Relaxed crystal structures

YPtSb (F-43m), relaxed in PBE:
{"group": "F-43m", "cell": {"a": 6.62}, "sites": [["Y", "4a", 0, 0, 0], ["Pt", "4c", 0.25, 0.25, 0.25], ["Sb", "4b", 0.5, 0.5, 0.5]]}

NbRhSb (F-43m), relaxed in PBE:
{"group": "F-43m", "cell": {"a": 6.219}, "sites": [["Nb", "4a", 0, 0, 0], ["Rh", "4c", 0.25, 0.25, 0.25], ["Sb", "4b", 0.5, 0.5, 0.5]]}

TaIrSb (F-43m), relaxed in PBE:
{"group": "F-43m", "cell": {"a": 6.256}, "sites": [["Ta", "4a", 0, 0, 0], ["Ir", "4c", 0.25, 0.25, 0.25], ["Sb", "4b", 0.5, 0.5, 0.5]]}

TiRuSb (F-43m), relaxed in PBE:
{"group": "F-43m", "cell": {"a": 6.156}, "sites": [["Ti", "4a", 0, 0, 0], ["Ru", "4c", 0.25, 0.25, 0.25], ["Sb", "4b", 0.5, 0.5, 0.5]]}

TaReSb (F-43m), relaxed in PBE:
{"group": "F-43m", "cell": {"a": 6.284}, "sites": [["Ta", "4a", 0, 0, 0], ["Re", "4c", 0.25, 0.25, 0.25], ["Sb", "4b", 0.5, 0.5, 0.5]]}

NbOsSb (F-43m), relaxed in PBE:
{"group": "F-43m", "cell": {"a": 6.229}, "sites": [["Nb", "4a", 0, 0, 0], ["Os", "4c", 0.25, 0.25, 0.25], ["Sb", "4b", 0.5, 0.5, 0.5]]}

ZrOsSb (F-43m), relaxed in PBE:
{"group": "F-43m", "cell": {"a": 6.376}, "sites": [["Zr", "4a", 0, 0, 0], ["Os", "4c", 0.25, 0.25, 0.25], ["Sb", "4b", 0.5, 0.5, 0.5]]}
